Relaxed structures from a DFT study of these cases:
- an O vacancy with added H near the interface of amorphous HfO2 on amorphous InGa3Zn2O8
- an O vacancy near the interface of amorphous HfO2 on amorphous InGa3Zn2O8

They can include metastable forms and reference structures, such as a clean host or a free molecule. Learned potentials proposed many of the starting structures, and made any amorphous part.

A periodic cell (Ga30Hf40In10O160Zn20), relaxed in r2SCAN:
260
Lattice="11 0 0 0 11 0 0 0 25.96" pbc="T T T"
Ga 0.952 4.816 0.224
O 0.705 1.292 0.348
Ga 1.901 9.311 0.558
O 4.357 10.971 0.633
O 4.603 5.691 0.693
O 0.736 7.907 0.717
O 10.339 5.793 0.937
O 3.563 8.438 0.891
Zn 4.833 1.867 1.022
In 9.777 2.442 1.097
O 7.729 9.948 1.319
Zn 7.338 0.848 1.743
O 1.909 5.476 1.701
O 7.245 5.866 1.702
Zn 7.15 7.962 1.818
In 9.82 9.832 1.855
O 1.057 10.314 1.9
Ga 1.439 1.275 2.121
O 6.288 2.612 2.128
Zn 5.798 4.565 2.145
Ga 4.563 9.771 2.101
O 3.199 2.007 2.163
Ga 0.558 6.75 2.268
O 9.139 7.776 2.303
O 0.621 3.023 2.352
O 9.361 0.869 2.465
O 8.912 3.711 2.546
In 3.511 6.773 2.489
Ga 8.941 5.588 2.559
Zn 2.717 3.815 2.725
O 5.287 8.072 2.853
O 5.798 0.056 2.987
O 1.734 7.866 3.135
O 4.298 4.925 3.382
O 3.36 10.156 3.446
O 10.634 5.774 3.554
Zn 4.072 0.988 3.725
Zn 7.61 2.825 3.672
Ga 1.516 9.668 3.733
Ga 0.219 4.047 3.882
O 1.192 0.754 4.026
O 10.333 9.656 3.99
O 8.195 6.07 4.286
In 10.096 0.807 4.524
O 1.951 4.252 4.55
In 9.097 7.964 4.501
Ga 6.767 10.675 4.497
Ga 5.48 7.925 4.725
O 7.138 8.907 4.678
O 8.015 1.036 4.929
O 3.46 6.917 4.883
O 10.249 2.979 5.021
O 6.605 3.584 5.088
Ga 3.496 5.073 5.181
O 3.704 1.991 5.253
Ga 7.213 5.216 5.549
O 1.621 9.348 5.593
O 5.884 6.458 5.715
O 5.886 0.253 6.008
In 1.902 1.302 6.002
Ga 2.762 8.058 6.132
Zn 5.07 2.928 6.17
O 4.576 8.731 6.354
O 9.709 7.953 6.489
O 10.812 0.374 6.566
Zn 0.007 9.364 6.688
Ga 7.445 1.179 6.783
Ga 10.416 3.437 6.799
O 4.076 4.547 6.872
Ga 4.725 10.425 7.141
O 1.065 2.747 7.277
O 7.857 5.248 7.307
O 10.472 5.202 7.257
O 3.014 0.078 7.411
Zn 5.626 7.246 7.421
O 6.266 2.357 7.614
O 9.058 2.366 7.585
Ga 9.062 6.659 7.632
O 1.995 7.507 7.721
O 8.275 10.813 7.809
Ga 9.905 0.668 8.229
Zn 0.904 5.928 8.182
O 7.332 7.7 8.294
In 7.631 3.651 8.696
O 0.326 9.886 8.693
O 5.704 10.48 8.7
Ga 4.186 4.702 8.793
O 4.502 6.692 8.909
Ga 7.381 9.491 8.873
Ga 2.146 10.392 8.889
Zn 1.782 2.662 8.979
Zn 5.381 1.58 9.246
O 3.745 2.921 9.247
O 10.128 6.925 9.235
Ga 2.792 7.455 9.464
O 2.313 5.537 9.57
O 3.395 9.237 9.622
O 5.961 4.645 9.72
O 1.91 0.819 9.999
Ga 10.644 8.695 9.994
O 9.877 1.115 10.082
O 7.106 2.088 10.126
O 8.865 9.36 10.13
In 6.254 6.697 10.216
O 8.78 4.2 10.5
O 1.271 7.879 10.644
O 6.322 8.883 10.573
O 1.086 3.248 10.681
Ga 9.47 5.921 10.697
Ga 4.774 9.974 10.717
O 4.778 0.798 10.934
Ga 8.265 1.029 11.045
Zn 0.48 0.366 11.153
In 3.195 2.072 11.302
Ga 1.726 4.954 11.296
O 8.075 6.896 11.291
Zn 7.039 3.512 11.589
In 10.25 3.089 11.742
O 10.88 5.389 11.732
Ga 7.883 8.813 11.683
O 3.298 4.091 11.86
O 5.026 6.681 11.943
O 10.915 9.578 11.875
O 7.795 10.706 12.24
Ga 0.975 8.092 12.548
O 4.377 9.486 12.462
O 8.219 2.205 12.6
Ga 4.619 5.068 12.587
O 10.727 1.208 12.722
O 1.993 6.388 12.842
O 2.444 1.052 12.968
O 5.94 3.894 13.091
Zn 5.561 8.15 13.159
Zn 9.854 10.47 13.211
O 0.677 3.655 13.36
O 7.454 8.357 13.431
O 10.521 7.429 13.582
Zn 3.193 10.38 13.587
Hf 0.216 5.536 13.919
Hf 7.156 0.774 14.058
O 9.118 5.184 14.098
O 1.95 8.741 14.098
Hf 1.099 1.879 14.23
Zn 8.63 7.117 14.236
O 4.123 5.275 14.418
Hf 3.118 7.067 14.641
O 8.743 10.661 14.738
O 5.33 1.741 14.751
O 4.939 7.889 14.997
Hf 5.218 3.76 15.121
O 0.444 0.143 15.278
O 10.365 2.487 15.34
O 1.68 5.857 15.342
O 6.125 10.419 15.269
O 2.506 2.663 15.433
O 7.904 1.979 15.464
O 3.111 10.592 15.545
Hf 8.767 3.854 15.566
O 6.817 4.693 15.832
O 10.571 4.99 15.993
Hf 9.633 0.828 16.126
O 8.003 7.494 16.217
Hf 1.404 9.601 16.234
Hf 4.71 0.508 16.31
Hf 6.284 8.659 16.356
O 2.702 7.737 16.631
O 10.976 7.988 16.647
O 0.395 4.223 16.927
O 4.558 3.546 17.024
Hf 1.039 6.333 17.209
Hf 2.403 3.123 17.31
O 8.706 4.324 17.498
O 10.26 10.324 17.48
O 5.555 7.175 17.621
O 4.937 9.73 17.645
O 6.129 1.145 17.663
Hf 7.072 5.691 17.717
Hf 9.235 8.412 17.737
O 7.582 9.623 17.828
O 3.539 1.493 17.907
O 9.441 1.772 17.947
O 2.143 10.023 17.985
O 2.433 4.995 18.145
O 1.014 2.107 18.422
Hf 3.766 8.08 18.426
Hf 5.387 2.727 18.813
Hf 10.289 3.578 18.777
O 8.355 6.825 18.756
O 10.888 5.734 18.861
O 1.758 7.513 19.02
O 6.201 4.599 19.062
Hf 10.189 0.396 19.24
Hf 6.627 10.941 19.278
Hf 2.851 0.341 19.439
O 10.238 8.41 19.519
O 7.086 2.013 19.836
O 3.958 6.509 19.785
O 4.815 0.891 20.022
Hf 1.873 5.639 20.032
O 8.981 4.409 20.09
O 3.504 9.423 20.061
O 8.528 10.729 20.115
O 0.9 10.812 20.183
O 4.337 3.421 20.422
O 0.826 3.928 20.357
Hf 9.577 6.363 20.431
O 10 2.046 20.468
Hf 0.974 8.767 20.565
O 6.302 9.697 20.942
O 2.502 1.619 21.082
Hf 4.797 5.299 21.241
Hf 7.818 3.199 21.283
O 0.489 6.772 21.293
O 8.25 7.617 21.342
Hf 0.681 2.276 21.542
O 6.746 4.865 21.805
O 2.749 5.547 21.829
Hf 8.253 9.551 21.843
Hf 4.511 8.99 21.895
O 10.429 9.46 21.928
Hf 4.342 1.99 22.04
O 5.437 7.132 22.055
O 2.403 8.406 22.097
O 9.208 5.518 22.36
O 6.346 2.119 22.483
O 4.316 10.921 22.497
O 4.365 3.955 22.914
Hf 7.356 6.594 22.924
O 8.804 2.757 22.983
O 0.563 3.449 23.134
Hf 1.735 6.756 23.142
O 0.559 0.901 23.208
O 7.366 8.624 23.494
O 8.81 10.7 23.492
Hf 10.801 10.132 23.787
Hf 9.73 4.361 23.925
O 0.391 8.167 23.944
O 3.263 1.679 23.991
O 4.393 8.883 24.012
Hf 7.187 2.143 24.413
O 5.928 5.902 24.442
O 3.224 6.352 24.405
O 0.412 5.756 24.509
O 6.152 0.242 24.63
O 8.645 6.382 24.64
Hf 4.001 10.82 24.555
Hf 1.359 2.169 24.668
Hf 4.249 4.447 24.835
O 1.989 10.228 24.925
O 8.12 3.843 25.12
Hf 7.597 9.939 25.167
O 5.498 2.935 25.38
Hf 10.274 7.323 25.415
Hf 4.763 7.414 25.383
O 10.769 3.462 25.531
O 2.422 3.801 25.47
O 9.707 9.366 25.532
Zn 7.303 5.429 25.825
O 8.281 1.182 25.852
O 6.442 8.317 25.928
